Relaxed crystal structures

C4H4N2S2 (P21/c), relaxed in r2SCAN+rVV10:
{"group": "P2_1/c", "cell": {"a": 4.195, "b": 14.577, "c": 9.637, "beta": 100.91}, "sites": [["C", "4e", 0.005, 0.1222, 0.3371], ["C", "4e", 0.0635, 0.1944, 0.2461], ["C", "4e", 0.2193, 0.1752, 0.1383], ["C", "4e", 0.2665, 0.0164, 0.1981], ["H", "4e", 0.0157, 0.7367, 0.7367], ["H", "4e", 0.0843, 0.5165, 0.873], ["H", "4e", 0.2732, 0.2267, 0.065], ["H", "4e", 0.4255, 0.077, 0.0299], ["N", "4e", 0.1075, 0.0366, 0.3044], ["N", "4e", 0.3183, 0.0887, 0.1165], ["S", "4e", 0.1776, 0.6358, 0.0244], ["S", "4e", 0.3886, 0.5904, 0.6706]]}

Tm2(CN2)3 (C2/m), relaxed in r2SCAN+rVV10:
{"group": "C2/m", "cell": {"a": 13.989, "b": 3.67, "c": 5.164, "beta": 95.48}, "sites": [["Tm", "4i", 0.1339, 0, 0.5701], ["C", "2a", 0, 0, 0], ["C", "4i", 0.3284, 0, 0.9046], ["N", "4i", 0.0128, 0, 0.2375], ["N", "4i", 0.3095, 0, 0.6651], ["N", "4i", 0.3437, 0, 0.1385]]}
